Relaxed surfaces of MoAl2 (Fddd)

Miller indices refer to the conventional cell with roughly a = 8.3 Å, b = 4.8 Å, c = 8.7 Å. A slab's termination, or an adsorbate's site, needn't be the most stable one. Unless it was free, the lattice is the bulk crystal's, which may come from another functional.

A (111) slab (12 Al and 6 Mo atoms), relaxed in RPBE:
18
Lattice="4.8729 0 0 1.2712 4.9998 0 0 0 25.8484" pbc="T T F"
Al 1.369 3.179 7.49
Al 2.139 0.497 8.081
Mo 3.769 2.718 8.618
Mo 4.568 0.204 9.326
Al 1.291 2.362 9.987
Al 3.422 4.501 10.672
Al 3.654 1.823 11.244
Al 5.843 4 12.04
Mo 1.157 1.283 12.48
Mo 3.398 3.433 13.369
Al 3.585 0.716 13.809
Al 0.902 2.893 14.604
Al 1.133 0.215 15.176
Al 3.265 2.353 15.861
Mo 4.86 4.512 16.522
Mo 0.786 1.998 17.23
Al 2.417 4.219 17.768
Al 3.186 1.537 18.358

A (111) slab with C added as an adsorbate (24 Al, 1 C and 12 Mo atoms), relaxed in RPBE with the first 18 atoms held:
37
Lattice="-3.6017 4.9998 0 -6.144 -4.9998 0 0 0 25.8484" pbc="T T F"
Al -4.775 -1.821 6.24
Al -3.504 3.179 6.24
Al -7.607 0.497 6.831
Al -2.734 0.497 6.831
Mo -7.248 -2.282 7.368
Mo -5.976 2.718 7.368
Mo -5.177 0.204 8.076
Mo -0.305 0.204 8.076
Al -4.853 -2.637 8.737
Al -3.582 2.362 8.737
Al -7.595 -0.499 9.422
Al -2.722 -0.499 9.422
Al -7.363 -3.177 9.994
Al -6.092 1.823 9.994
Al -5.174 -1 10.79
Al -3.903 4 10.79
Mo -4.987 -3.717 11.23
Mo -3.716 1.283 11.23
Mo -7.618 -1.565 12.099
Mo -2.74 -1.57 12.138
Al -6.156 0.71 12.545
Al -1.306 0.731 12.53
Al -5.25 -2.109 13.339
Al -3.984 2.909 13.393
Al -8.625 0.205 13.873
Al -3.736 0.207 13.908
Al -7.772 -2.649 14.576
Al -6.519 2.32 14.606
Mo -6.149 -0.54 15.303
Mo -1.331 -0.373 15.26
Mo -5.389 -3.062 15.947
Mo -4.091 1.822 16.036
Al -8.663 -0.816 16.414
C -5.595 3.119 16.508
Al -3.784 -0.836 16.61
Al -6.669 1.45 17.126
Al -1.659 1.631 17.12

A (111) slab with C added as an adsorbate (24 Al, 1 C and 12 Mo atoms), relaxed in RPBE with the first 18 atoms held:
37
Lattice="-3.6017 4.9998 0 -6.144 -4.9998 0 0 0 25.8484" pbc="T T F"
Al -4.775 -1.821 6.24
Al -3.504 3.179 6.24
Al -7.607 0.497 6.831
Al -2.734 0.497 6.831
Mo -7.248 -2.282 7.368
Mo -5.976 2.718 7.368
Mo -5.177 0.204 8.076
Mo -0.305 0.204 8.076
Al -4.853 -2.637 8.737
Al -3.582 2.362 8.737
Al -7.595 -0.499 9.422
Al -2.722 -0.499 9.422
Al -7.363 -3.177 9.994
Al -6.092 1.823 9.994
Al -5.174 -1 10.79
Al -3.903 4 10.79
Mo -4.987 -3.717 11.23
Mo -3.716 1.283 11.23
Mo -7.616 -1.569 12.126
Mo -2.736 -1.557 12.082
Al -6.164 0.716 12.554
Al -1.302 0.728 12.566
Al -5.265 -2.077 13.395
Al -3.936 2.897 13.352
Al -8.615 0.22 13.882
Al -3.741 0.18 13.887
Al -6.459 2.373 14.534
Al -7.681 -2.641 14.681
Mo -6.265 -0.302 15.235
Mo -1.309 -0.541 15.392
Mo -4.066 1.892 15.931
Mo -5.224 -3.224 16.04
Al -8.58 -0.909 16.538
Al -3.927 -0.781 16.473
C -6.443 -4.462 16.926
Al -6.399 1.784 17.078
Al -2.024 1.361 17.341

A (111) slab with O added as an adsorbate (24 Al, 12 Mo and 1 O atoms), relaxed in RPBE with the first 18 atoms held:
37
Lattice="-3.6017 4.9998 0 -6.144 -4.9998 0 0 0 25.8484" pbc="T T F"
Al -4.775 -1.821 6.24
Al -3.504 3.179 6.24
Al -7.607 0.497 6.831
Al -2.734 0.497 6.831
Mo -7.248 -2.282 7.368
Mo -5.976 2.718 7.368
Mo -5.177 0.204 8.076
Mo -0.305 0.204 8.076
Al -4.853 -2.637 8.737
Al -3.582 2.362 8.737
Al -7.595 -0.499 9.422
Al -2.722 -0.499 9.422
Al -7.363 -3.177 9.994
Al -6.092 1.823 9.994
Al -5.174 -1 10.79
Al -3.903 4 10.79
Mo -4.987 -3.717 11.23
Mo -3.716 1.283 11.23
Mo -7.619 -1.554 12.122
Mo -2.743 -1.569 12.12
Al -6.158 0.72 12.557
Al -1.291 0.714 12.554
Al -5.231 -2.109 13.347
Al -3.966 2.902 13.354
Al -8.629 0.238 13.939
Al -3.745 0.196 13.93
Al -7.753 -2.664 14.603
Al -6.437 2.376 14.603
Mo -6.178 -0.5 15.256
Mo -1.28 -0.456 15.276
Mo -5.357 -2.935 16.019
Mo -4.036 1.967 15.968
Al -8.589 -0.809 16.494
Al -3.678 -0.719 16.615
Al -6.347 1.468 17.116
Al -1.668 1.533 17.105
O -4.006 -2.287 17.584

A (111) slab with O added as an adsorbate (24 Al, 12 Mo and 1 O atoms), relaxed in RPBE with the first 18 atoms held:
37
Lattice="-3.6017 4.9998 0 -6.144 -4.9998 0 0 0 25.8484" pbc="T T F"
Al -4.775 -1.821 6.24
Al -3.504 3.179 6.24
Al -7.607 0.497 6.831
Al -2.734 0.497 6.831
Mo -7.248 -2.282 7.368
Mo -5.976 2.718 7.368
Mo -5.177 0.204 8.076
Mo -0.305 0.204 8.076
Al -4.853 -2.637 8.737
Al -3.582 2.362 8.737
Al -7.595 -0.499 9.422
Al -2.722 -0.499 9.422
Al -7.363 -3.177 9.994
Al -6.092 1.823 9.994
Al -5.174 -1 10.79
Al -3.903 4 10.79
Mo -4.987 -3.717 11.23
Mo -3.716 1.283 11.23
Mo -7.619 -1.57 12.116
Mo -2.734 -1.555 12.1
Al -6.177 0.712 12.55
Al -1.305 0.714 12.552
Al -3.919 2.886 13.348
Al -5.251 -2.061 13.367
Al -8.645 0.248 13.89
Al -3.748 0.204 13.881
Al -6.47 2.335 14.562
Al -7.628 -2.703 14.661
Mo -1.337 -0.544 15.211
Mo -6.241 -0.346 15.202
Mo -4.072 1.936 15.941
Mo -5.379 -3.177 16.276
Al -8.65 -0.911 16.387
Al -3.83 -0.829 16.415
Al -6.454 1.643 17.092
Al -1.851 1.29 17.191
O -6.401 -3.153 17.852

A (111) slab (24 Al and 12 Mo atoms), relaxed in RPBE with the first 18 atoms held:
36
Lattice="-3.6017 4.9998 0 -6.144 -4.9998 0 0 0 25.8484" pbc="T T F"
Al -4.775 -1.821 6.24
Al -3.504 3.179 6.24
Al -7.607 0.497 6.831
Al -2.734 0.497 6.831
Mo -7.248 -2.282 7.368
Mo -5.976 2.718 7.368
Mo -5.177 0.204 8.076
Mo -0.305 0.204 8.076
Al -4.853 -2.637 8.737
Al -3.582 2.362 8.737
Al -7.595 -0.499 9.422
Al -2.722 -0.499 9.422
Al -7.363 -3.177 9.994
Al -6.092 1.823 9.994
Al -5.174 -1 10.79
Al -3.903 4 10.79
Mo -4.987 -3.717 11.23
Mo -3.716 1.283 11.23
Mo -7.615 -1.566 12.12
Mo -2.743 -1.565 12.12
Al -6.158 0.718 12.559
Al -1.286 0.718 12.559
Al -5.24 -2.105 13.355
Al -3.969 2.897 13.354
Al -8.61 0.215 13.926
Al -3.74 0.218 13.927
Al -7.752 -2.64 14.612
Al -6.478 2.358 14.611
Mo -6.156 -0.487 15.273
Mo -1.281 -0.484 15.275
Mo -5.355 -2.997 15.977
Mo -4.082 2.007 15.979
Al -8.597 -0.776 16.519
Al -3.729 -0.777 16.517
Al -6.552 1.549 17.109
Al -1.681 1.544 17.11
